Relaxed crystal structures

NaSnBr3 (R-3), relaxed in r2SCAN+rVV10:
{"group": "R-3", "cell": {"a": 7.639, "c": 19.332}, "sites": [["Na", "6c", 0, 0, 0.355], ["Sn", "6c", 0, 0, 0.1555], ["Br", "18f", 0.2831, -0.0142, 0.2489]]}

LiGeBr3 (R-3), relaxed in r2SCAN+rVV10:
{"group": "R-3", "cell": {"a": 6.939, "c": 19.093}, "sites": [["Li", "6c", 0, 0, 0.3506], ["Ge", "6c", 0, 0, 0.1697], ["Br", "18f", 0.3077, -0.0039, 0.2531]]}

CsSiBr3 (P21/m), relaxed in r2SCAN+rVV10:
{"group": "P2_1/m", "cell": {"a": 6.257, "b": 7.351, "c": 8.945, "beta": 118.37}, "sites": [["Cs", "2e", 0.4175, 0.25, 0.7308], ["Si", "2e", 0.0503, 0.25, 0.1297], ["Br", "2e", 0.4479, 0.25, 0.1527], ["Br", "4f", 0.1199, 0.0071, 0.3239]]}

KSnCl3 (Cmc21), relaxed in r2SCAN:
{"group": "Cmc2_1", "cell": {"a": 4.142, "b": 13.949, "c": 10.534}, "sites": [["K", "4a", 0, 0.2374, 0.25], ["Sn", "4a", 0, 0.0268, -0.0223], ["Cl", "4a", 0, 0.9046, 0.2549], ["Cl", "4a", 0, 0.6678, 0.0307], ["Cl", "4a", 0, 0.4014, 0.8987]]}

KSnCl3 (Cmc21), relaxed in r2SCAN+rVV10:
{"group": "Cmc2_1", "cell": {"a": 4.113, "b": 13.609, "c": 10.426}, "sites": [["K", "4a", 0, 0.24, 0.25], ["Sn", "4a", 0, 0.0233, -0.0145], ["Cl", "4a", 0, 0.9094, 0.2574], ["Cl", "4a", 0, 0.6683, 0.0346], ["Cl", "4a", 0, 0.3937, 0.9087]]}
